Relaxed surfaces of LiBC (F-43m)

Miller indices refer to the conventional cell with roughly a = 4.0 Å. A slab's termination, or an adsorbate's site, needn't be the most stable one. Unless it was free, the lattice is the bulk crystal's, which may come from another functional.

A (110) slab (20 B, 20 C and 20 Li atoms), relaxed in r2SCAN with the first 30 atoms held:
60
Lattice="2.9857 0 0 0 8.4447 0 0 0 28.9883" pbc="T T F"
Li 1.493 0 11.508
B 1.493 2.111 11.508
C 0 3.167 11.508
Li 1.493 4.222 11.508
B 1.493 6.334 11.508
C 0 7.389 11.508
B 0 0 13.001
C 1.493 1.056 13.001
Li 0 2.111 13.001
B 0 4.222 13.001
C 1.493 5.278 13.001
Li 0 6.334 13.001
Li 1.493 0 14.494
B 1.493 2.111 14.494
C 0 3.167 14.494
Li 1.493 4.222 14.494
B 1.493 6.334 14.494
C 0 7.389 14.494
B 0 0 15.987
C 1.493 1.056 15.987
Li 0 2.111 15.987
B 0 4.222 15.987
C 1.493 5.278 15.987
Li 0 6.334 15.987
Li 1.493 0 17.48
B 1.493 2.111 17.48
C 0 3.167 17.48
Li 1.493 4.222 17.48
B 1.493 6.334 17.48
C 0 7.389 17.48
B 0 1.867 6.429
Li 1.493 7.422 6.446
C 1.493 1.968 6.567
Li 0 4.981 6.971
C 0 6.833 7.827
B 1.493 3.121 7.903
Li 1.493 0.388 8.222
C 0 3.579 8.378
B 1.493 6.345 8.422
Li 0 2.27 9.732
B 0 4.478 9.75
Li 0 6.582 9.831
C 1.493 5.394 9.918
C 1.493 1.005 10.121
B 0 0.262 10.335
B 0 0.262 18.653
C 1.493 1.005 18.867
C 1.493 5.394 19.07
B 0 4.478 19.238
Li 0 6.582 19.158
Li 0 2.27 19.257
C 0 3.579 20.61
B 1.493 6.345 20.566
Li 1.493 0.388 20.766
B 1.493 3.121 21.085
C 0 6.833 21.161
Li 0 4.981 22.017
C 1.493 1.968 22.421
Li 1.493 7.422 22.542
B 0 1.867 22.56

A (110) slab (10 B, 10 C and 10 Li atoms), relaxed in r2SCAN with the first 12 atoms held:
30
Lattice="2.9857 0 0 0 4.2223 0 0 0 27.4954" pbc="T T F"
Li 1.493 0 11.508
B 1.493 2.111 11.508
C 0 3.167 11.508
B 0 0 13.001
C 1.493 1.056 13.001
Li 0 2.111 13.001
Li 1.493 0 14.494
B 1.493 2.111 14.494
C 0 3.167 14.494
B 0 0 15.987
C 1.493 1.056 15.987
Li 0 2.111 15.987
Li 0 2.259 5.287
C 1.493 1.157 6.265
B 0 0.437 6.479
B 1.493 2.551 6.926
C 0 3.273 7.144
Li 1.493 0.235 8.17
Li 0 2.313 9.235
C 1.493 1.051 10.088
B 0 0.296 10.327
B 1.493 2.407 17.168
C 0 3.162 17.407
Li 1.493 0.201 18.261
Li 0 2.346 19.326
C 1.493 1.162 20.351
B 0 0.439 20.569
B 1.493 2.548 21.016
C 0 3.269 21.23
Li 1.493 0.147 22.208
